Relaxed structures: In0.125Ga0.875As0.125Sb0.875/AlAs0.1875Sb0.8125 on GaSb(001)

Each layer is strained to the substrate's lattice, and an alloy is one quasirandom cell.

A superlattice of the two layers (Al24As8Ga21In3Sb40), relaxed in r2SCAN:
96
Lattice="8.6394 0 0 0 8.6394 0 0 0 36.3925" pbc="T T T"
Ga 0.036 4.209 0.662
In 0.082 0.097 0.783
Ga 4.289 4.301 0.765
Ga 4.228 0.025 0.894
Sb 6.507 4.284 2.231
Sb 2.135 4.278 2.275
As 2.219 0.034 2.351
Sb 6.417 0.024 2.368
Ga 2.154 6.56 3.684
Ga 2.167 2.074 3.796
Ga 6.5 6.446 3.786
Ga 6.483 2.185 3.862
Sb 4.29 6.474 5.245
Sb 4.308 2.155 5.346
Sb 0.041 6.49 5.28
Sb 0.018 2.143 5.381
Ga 4.281 4.347 6.805
Ga 4.3 8.601 6.825
Ga 0.039 4.365 6.862
Ga 0.014 8.586 6.884
Sb 6.442 4.426 8.314
Sb 6.45 8.522 8.344
Sb 2.197 4.346 8.405
Sb 2.182 8.612 8.426
Ga 2.188 2.177 9.903
In 6.456 2.157 9.92
Ga 2.261 6.461 9.995
Ga 6.343 6.472 9.998
Sb 8.631 6.41 11.392
Sb 0.101 2.234 11.488
As 4.29 6.489 11.478
Sb 4.219 2.146 11.561
Ga 4.306 4.438 12.929
Ga 0.007 4.358 13.018
Ga 4.213 8.522 12.995
In 0.113 8.605 13.089
Sb 2.186 4.369 14.499
Sb 6.451 4.352 14.516
Sb 6.367 8.608 14.538
As 2.286 8.589 14.575
Ga 2.217 2.08 15.907
Ga 6.433 2.146 16.015
Ga 2.203 6.558 16.013
Ga 6.447 6.497 16.098
Sb 0.039 2.118 17.445
Sb 0.034 6.522 17.531
Sb 4.286 2.142 17.555
Sb 4.293 6.498 17.643
Al 0.021 4.299 18.981
Al 0.11 0.023 19.103
Al 4.307 4.284 19.107
Al 4.21 0.038 19.181
As 2.128 0.039 20.586
Sb 6.511 0.037 20.569
Sb 2.119 4.292 20.595
Sb 6.526 4.282 20.597
Al 2.141 6.591 21.967
Al 2.057 2.061 22.081
Al 6.498 6.504 22.078
Al 6.609 2.13 22.193
As 0.051 2.114 23.591
Sb 4.296 2.126 23.562
Sb 0.039 6.508 23.582
Sb 4.282 6.521 23.551
Al 0.03 4.209 24.974
Al 4.303 4.321 25.048
Al 0.102 0.092 25.079
Al 4.212 0.007 25.156
Sb 6.497 0.016 26.547
As 2.137 0.019 26.551
Sb 2.145 4.309 26.571
Sb 6.504 4.306 26.561
Al 2.156 2.051 28.005
Al 2.141 6.597 27.986
Al 6.483 2.136 28.121
Al 6.499 6.506 28.098
Sb 0.039 2.123 29.616
Sb 4.28 2.111 29.598
Sb 0.04 6.526 29.614
Sb 4.283 6.532 29.596
Al 0.025 4.326 31.102
Al 4.296 4.309 31.076
Al 0.105 0.003 31.224
Al 4.21 0.018 31.236
Sb 2.172 4.312 32.648
Sb 6.469 4.302 32.629
As 2.145 0.027 32.674
Sb 6.488 0.019 32.668
Al 2.08 2.082 34.136
Al 2.174 6.582 34.057
Al 6.574 2.16 34.238
Al 6.451 6.479 34.167
As 0.038 2.212 35.566
Sb 0.03 6.419 35.597
Sb 4.292 2.122 35.667
Sb 4.274 6.522 35.702
